Relaxed structures: Pmn21 Cu3PSe4(010) on P-3m1 CaMg2As2(0001)

2 cells of Cu3PSe4(010) on 6 of CaMg2As2(0001), with [100] along [1-100]; the film is strained by +2.3% and −1.7% in the plane and +0.2% along its normal. The learned potential PET-MAD placed the film on the substrate, for up to three pairs of terminations. DFT then relaxed up to 6 Å on each side of the interface, with the rest of the substrate held and the rest of the film rigid, and the same atoms of each slab alone.

The interface (36 As, 18 Ca, 48 Cu, 36 Mg, 16 P and 64 Se atoms), relaxed in r2SCAN+rVV10:
218
Lattice="0 7.5092 0 -13.0063 0 0 0 0 60.48" pbc="T T F"
Mg -10.841 1.256 7.216
Mg -6.506 1.256 7.216
Mg -2.171 1.256 7.216
Mg -8.674 5.011 7.216
Mg -4.338 5.011 7.216
Mg -0.003 5.011 7.216
As -8.673 2.506 7.835
As -4.337 2.506 7.835
As -0.002 2.506 7.835
As -10.84 6.261 7.835
As -6.505 6.261 7.835
As -2.17 6.261 7.835
Ca -13.003 0.004 9.669
Ca -8.667 0.004 9.669
Ca -4.332 0.004 9.669
Ca -10.835 3.759 9.669
Ca -6.5 3.759 9.669
Ca -2.164 3.759 9.669
As -10.838 1.251 11.417
As -6.503 1.251 11.417
As -2.167 1.251 11.417
As -8.671 5.006 11.417
As -4.335 5.006 11.417
As 0 5.006 11.417
Mg -8.671 2.503 12.235
Mg -4.335 2.503 12.235
Mg 0 2.503 12.235
Mg -10.839 6.258 12.235
Mg -6.503 6.258 12.235
Mg -2.168 6.258 12.235
Mg -10.839 1.252 14.138
Mg -6.503 1.252 14.138
Mg -2.168 1.252 14.138
Mg -8.671 5.006 14.138
Mg -4.335 5.006 14.138
Mg 0 5.006 14.138
As -8.671 2.503 14.956
As -4.335 2.503 14.956
As 0 2.503 14.956
As -10.839 6.258 14.956
As -6.503 6.258 14.956
As -2.168 6.258 14.956
Ca -8.671 0 16.736
Ca -4.335 0 16.736
Ca 0 0 16.736
Ca -10.839 3.755 16.736
Ca -6.503 3.755 16.736
Ca -2.168 3.755 16.736
As -10.839 1.252 18.516
As -6.503 1.252 18.516
As -2.168 1.252 18.516
As -8.671 5.006 18.516
As -4.335 5.006 18.516
As 0 5.006 18.516
Mg -8.671 2.503 19.335
Mg -4.335 2.503 19.335
Mg 0 2.503 19.335
Mg -10.839 6.258 19.335
Mg -6.503 6.258 19.335
Mg -2.168 6.258 19.335
Mg -10.839 1.252 21.237
Mg -6.503 1.252 21.237
Mg -2.168 1.252 21.237
Mg -8.671 5.006 21.237
Mg -4.335 5.006 21.237
Mg 0 5.006 21.237
As -10.848 6.255 22.047
As -6.501 6.274 22.046
As -8.659 2.491 22.051
As -4.347 2.489 22.057
As -0.002 2.512 22.054
As -2.159 6.254 22.063
Ca -12.987 0.042 23.822
Ca -10.793 3.735 23.803
Ca -2.227 3.724 23.81
Ca -6.493 3.798 23.806
Ca -8.708 7.495 23.818
Ca -4.313 7.483 23.841
As -8.638 5.01 25.426
As -4.358 5.005 25.513
As -2.174 1.246 25.59
As -10.846 1.25 25.606
As -12.977 5.019 25.6
As -6.516 1.239 25.826
Mg -0.008 2.426 26.348
Mg -8.788 2.629 26.406
Mg -6.509 6.105 26.44
Mg -2.245 6.252 26.363
Mg -4.245 2.607 26.518
Mg -10.658 6.303 26.46
Cu -12.759 4.87 27.829
Cu -6.637 1.107 28.081
Se -2.591 2.975 28.645
Se -9.14 6.66 28.788
Se -2.411 6.624 28.982
Se -8.894 2.9 29.062
Cu -6.637 3.115 29.66
Se -5.558 5.136 29.716
Cu -0.198 6.394 29.78
Se -12.014 4.389 29.949
P -3.329 4.741 29.878
P -9.754 4.858 29.931
Cu -3.172 1.164 30.041
Se -12.286 1.025 30.092
Cu -9.897 0.957 30.157
Se -5.592 1.048 30.158
Cu -6.534 4.782 31.904
Se -8.959 4.84 32.036
Se -2.556 4.754 32.023
Cu -0.16 4.827 32.04
P -6.6 1.021 32.225
P -0.055 1.053 32.183
Se -2.343 1.031 32.272
Se -8.878 1.051 32.316
Cu -3.455 2.916 33.222
Cu -9.927 3.005 33.203
Cu -9.952 6.638 33.22
Cu -3.424 6.626 33.21
Se -12.31 2.905 33.294
Se -5.83 2.898 33.282
Se -12.321 6.702 33.301
Se -5.809 6.679 33.287
Se -9.057 2.96 35.446
Se -2.554 2.96 35.446
Se -9.058 6.628 35.447
Se -2.554 6.628 35.447
Cu -6.66 2.883 35.539
Cu -0.157 2.883 35.539
Cu -6.662 6.706 35.538
Cu -0.159 6.706 35.538
Se -12.131 4.793 36.511
P -9.839 4.794 36.547
Se -5.628 4.793 36.511
P -3.336 4.794 36.547
Cu -9.837 1.041 36.687
Cu -3.333 1.041 36.687
Se -12.256 1.038 36.751
Se -5.753 1.038 36.751
Se -9.004 4.794 38.647
Se -2.501 4.794 38.647
Cu -6.587 4.793 38.704
Cu -0.084 4.793 38.704
P -6.588 1.036 38.85
P -0.085 1.036 38.85
Se -8.881 1.037 38.883
Se -2.378 1.037 38.883
Se -12.308 2.87 39.948
Cu -9.911 2.947 39.856
Se -5.804 2.87 39.948
Cu -3.407 2.947 39.856
Cu -9.914 6.638 39.857
Cu -3.411 6.638 39.857
Se -12.309 6.711 39.948
Se -5.806 6.711 39.948
Se -9.057 2.96 42.098
Se -2.554 2.96 42.098
Se -9.058 6.628 42.1
Se -2.554 6.628 42.1
Cu -6.66 2.883 42.192
Cu -0.157 2.883 42.192
Cu -6.662 6.706 42.19
Cu -0.159 6.706 42.19
Se -12.131 4.793 43.163
P -9.839 4.794 43.199
Se -5.628 4.793 43.163
P -3.336 4.794 43.199
Cu -9.837 1.041 43.339
Cu -3.333 1.041 43.339
Se -12.256 1.038 43.403
Se -5.753 1.038 43.403
Se -9.004 4.794 45.299
Se -2.501 4.794 45.299
Cu -6.587 4.793 45.356
Cu -0.084 4.793 45.356
Se -8.881 1.037 45.535
P -6.588 1.036 45.502
Se -2.378 1.037 45.535
P -0.085 1.036 45.502
Cu -9.911 2.947 46.508
Cu -3.407 2.947 46.508
Cu -9.914 6.638 46.509
Cu -3.411 6.638 46.509
Se -12.308 2.87 46.601
Se -5.804 2.87 46.601
Se -12.309 6.711 46.6
Se -5.806 6.711 46.6
Cu -6.672 2.859 48.832
Cu -0.169 2.859 48.832
Se -9.057 2.96 48.75
Se -2.554 2.96 48.75
Se -9.058 6.628 48.752
Se -2.554 6.628 48.752
Cu -6.673 6.73 48.835
Cu -0.169 6.73 48.835
Se -12.107 4.792 49.732
Se -5.604 4.792 49.732
P -9.822 4.794 49.792
P -3.319 4.794 49.792
Se -12.277 1.041 50.065
Se -5.773 1.041 50.065
Cu -9.848 1.042 50.202
Cu -3.345 1.042 50.202
Se -8.914 4.791 51.839
Se -2.411 4.791 51.839
Cu -12.855 4.8 51.993
Cu -6.352 4.8 51.993
P -6.607 1.042 52.189
P -0.104 1.042 52.189
Se -8.893 1.032 52.439
Se -2.39 1.032 52.439
Cu -10.243 2.947 52.383
Cu -3.74 2.947 52.383
Cu -10.254 6.625 52.39
Cu -3.751 6.625 52.39
Se -12.361 2.843 53.306
Se -5.858 2.843 53.306
Se -12.367 6.75 53.315
Se -5.864 6.75 53.315

The strained slab of Pmn21 Cu3PSe4(010) alone (48 Cu, 16 P and 64 Se atoms), relaxed in r2SCAN+rVV10:
128
Lattice="0 7.5092 0 -13.0063 0 0 0 0 38.4" pbc="T T F"
Se -2.602 2.969 6.95
Se -9.104 2.969 6.951
Se -9.103 6.616 6.952
Se -2.599 6.616 6.952
Cu -6.967 2.901 7.816
Cu -0.464 2.897 7.81
Se -12.11 4.787 7.788
Se -5.606 4.789 7.785
Cu -6.965 6.676 7.816
Cu -0.459 6.675 7.814
P -9.819 4.792 8.059
P -3.314 4.793 8.059
Cu -9.711 1.038 8.236
Cu -3.208 1.039 8.236
Se -12.176 1.035 8.37
Se -5.674 1.036 8.37
Cu -6.606 4.791 9.994
Cu -0.103 4.791 9.997
Se -9.019 4.791 10.187
Se -2.516 4.791 10.187
P -6.578 1.036 10.434
P -0.076 1.036 10.434
Se -8.872 1.036 10.485
Se -2.369 1.036 10.484
Cu -9.95 2.965 11.388
Cu -3.447 2.964 11.388
Cu -9.95 6.617 11.389
Cu -3.446 6.617 11.389
Se -12.332 2.93 11.455
Se -5.829 2.931 11.455
Se -12.332 6.651 11.455
Se -5.829 6.651 11.455
Se -9.054 2.957 13.621
Se -2.551 2.957 13.621
Se -9.054 6.625 13.622
Se -2.551 6.625 13.622
Cu -6.657 2.88 13.714
Cu -0.154 2.88 13.714
Cu -6.659 6.703 13.713
Cu -0.156 6.703 13.713
Se -12.128 4.789 14.686
P -9.836 4.79 14.722
Se -5.625 4.789 14.686
P -3.333 4.79 14.722
Se -12.252 1.035 14.926
Cu -9.833 1.038 14.862
Se -5.749 1.035 14.926
Cu -3.33 1.038 14.862
Se -9.001 4.79 16.822
Se -2.498 4.79 16.822
Cu -6.584 4.789 16.879
Cu -0.081 4.789 16.879
P -6.585 1.033 17.025
P -0.081 1.033 17.025
Se -8.877 1.034 17.058
Se -2.374 1.034 17.058
Cu -9.907 2.944 18.031
Cu -3.404 2.944 18.031
Cu -9.911 6.635 18.032
Cu -3.407 6.635 18.032
Se -12.304 2.867 18.123
Se -5.801 2.867 18.123
Se -12.306 6.708 18.122
Se -5.803 6.708 18.122
Se -9.054 2.957 20.273
Se -2.551 2.957 20.273
Se -9.054 6.625 20.274
Se -2.551 6.625 20.274
Cu -6.657 2.88 20.367
Cu -0.154 2.88 20.367
Cu -6.659 6.703 20.365
Cu -0.156 6.703 20.365
Se -12.128 4.789 21.338
Se -5.625 4.789 21.338
P -9.836 4.79 21.374
P -3.333 4.79 21.374
Cu -9.833 1.038 21.514
Cu -3.33 1.038 21.514
Se -12.252 1.035 21.578
Se -5.749 1.035 21.578
Se -9.001 4.79 23.474
Cu -6.584 4.789 23.531
Se -2.498 4.79 23.474
Cu -0.081 4.789 23.531
Se -8.877 1.034 23.71
P -6.585 1.033 23.677
Se -2.374 1.034 23.71
P -0.081 1.033 23.677
Cu -9.907 2.944 24.683
Cu -3.404 2.944 24.683
Cu -9.911 6.635 24.684
Cu -3.407 6.635 24.684
Se -12.304 2.867 24.776
Se -5.801 2.867 24.776
Se -12.306 6.708 24.775
Se -5.803 6.708 24.775
Se -9.054 2.957 26.925
Se -2.551 2.957 26.925
Se -9.054 6.625 26.927
Se -2.551 6.625 26.927
Cu -6.669 2.856 27.007
Cu -0.166 2.856 27.007
Cu -6.669 6.727 27.01
Cu -0.166 6.727 27.01
Se -12.103 4.789 27.907
Se -5.6 4.789 27.907
P -9.819 4.791 27.967
P -3.316 4.791 27.967
Se -12.273 1.038 28.24
Se -5.77 1.038 28.24
Cu -9.845 1.039 28.377
Cu -3.342 1.039 28.377
Se -8.91 4.788 30.014
Se -2.407 4.788 30.014
Cu -12.851 4.797 30.168
Cu -6.348 4.797 30.168
P -6.603 1.039 30.364
P -0.1 1.039 30.364
Se -8.89 1.028 30.614
Se -2.386 1.028 30.614
Cu -10.24 2.944 30.558
Cu -3.737 2.944 30.558
Cu -10.251 6.621 30.565
Cu -3.748 6.621 30.565
Se -12.357 2.84 31.481
Se -5.854 2.84 31.481
Se -12.364 6.747 31.49
Se -5.86 6.747 31.49
